MoW2Pt12 (I4/m)

This crystal was derived from MoPt4 (I4/m; itself a constructed crystal) by replacing 66.7% of the Mo by W in an ordered pattern.

How was it computed?
Structure relaxed by r2SCAN in the program VASP. Relaxed separately: the machine-learned potential PET-MAD-S 1.6.

Computing times, on virtual CPUs of a shared Intel Xeon server
Method | k-points | One run
r2SCAN (VASP) | 6×6×6 | 3.7 min on 4 CPUs
PET-MAD-S 1.6 | n/a | under 1 s on 1 CPU
One run is the wall time to compute the 15-atom cell from scratch, at fixed geometry with those k-points, plus any analysis of its bands, orbitals and charges, which differs between methods.

The density of states is a broadened average over interpolated bands, and can be 20% or more from the value at the Fermi level itself.

Where are the atoms?
Tetragonal, I4/m (No. 87), with a = 6.248 Å, c = 11.729 Å
W 4e (0, 0, 0.1670)
Mo 2b (0, 0, 1/2)
Pt 16i (0.294, 0.103, 0.3332), 8h (0.294, 0.102, 0)

What is known of its stability?
At 0 K, PET-MAD-S 1.6 finds no imaginary vibration in a supercell of 60 atoms.

What does the calculation predict?
Property | Method and value
Formation energy (eV/atom) | r2SCAN gives −0.276, PET-MAD-S 1.6 gives −0.280
Volume per atom (Å³) | r2SCAN gives 15.26, PET-MAD-S 1.6 gives 15.24
Bulk modulus (GPa) | PET-MAD-S 1.6 gives 254
Density of states within 0.4 eV of E_F (states/eV per atom) | r2SCAN gives 0.81

It has no band gap in r2SCAN, and the states at the Fermi level are mainly Pt d.